Relaxed structures: P-62m Pd2Si(11-21) on P4/mmm FePt(101)

1 cell of Pd2Si(11-21) on 4 of FePt(101), with [2-1-1-3] along [1-2-1]; the film is strained by −2.6% and −3.2% in the plane and +3.5% along its normal. The learned potential PET-MAD placed the film on the substrate, for up to three pairs of terminations. DFT then relaxed up to 6 Å on each side of the interface, with the rest of the substrate held and the rest of the film rigid, and the same atoms of each slab alone.

The strained slab of P-62m Pd2Si(11-21) alone (30 Pd and 15 Si atoms), relaxed in r2SCAN+rVV10:
45
Lattice="5.4544 4.6038 0 -5.4544 4.6038 0 0 0 24" pbc="T T F"
Pd -0.523 1.095 6.646
Pd 0.498 5.697 6.646
Si 0.837 3.067 6.67
Si -0.861 7.67 6.671
Pd -2.739 6.136 6.966
Pd -4.138 3.741 7.112
Pd -1.34 3.739 7.12
Si 2.714 6.503 7.196
Pd 2.716 4.193 7.584
Si 0.922 0.954 8.664
Si -0.946 5.552 8.668
Pd 0.502 3.521 9.22
Pd -0.519 8.133 9.218
Pd -1.347 1.536 9.348
Pd 1.319 6.134 9.349
Pd -2.748 3.904 9.612
Pd -2.735 6.591 9.9
Si 2.717 4.343 10.077
Si -0.946 3.008 11.243
Si 0.922 7.608 11.243
Pd 0.572 0.943 11.386
Pd -0.596 5.544 11.39
Pd 1.275 3.587 11.9
Pd 4.157 3.586 11.896
Pd 2.72 5.943 11.963
Pd -2.743 4.006 12.458
Si -2.738 6.394 12.464
Si 0.903 5.219 13.622
Si 4.533 5.218 13.622
Pd -0.531 3.168 14.012
Pd 0.503 7.775 14.022
Pd 1.287 1.183 14.291
Pd -1.307 5.783 14.289
Pd 2.718 3.543 14.418
Pd 2.717 6.248 14.752
Si -2.74 3.974 14.995
Pd 0.621 5.075 16.172
Pd 4.815 5.074 16.17
Si 0.891 2.523 16.273
Si -0.907 7.123 16.272
Pd -1.313 3.151 16.811
Pd -2.737 5.577 16.752
Pd 1.294 7.754 16.821
Si 2.72 5.918 17.207
Pd 2.719 3.625 17.313
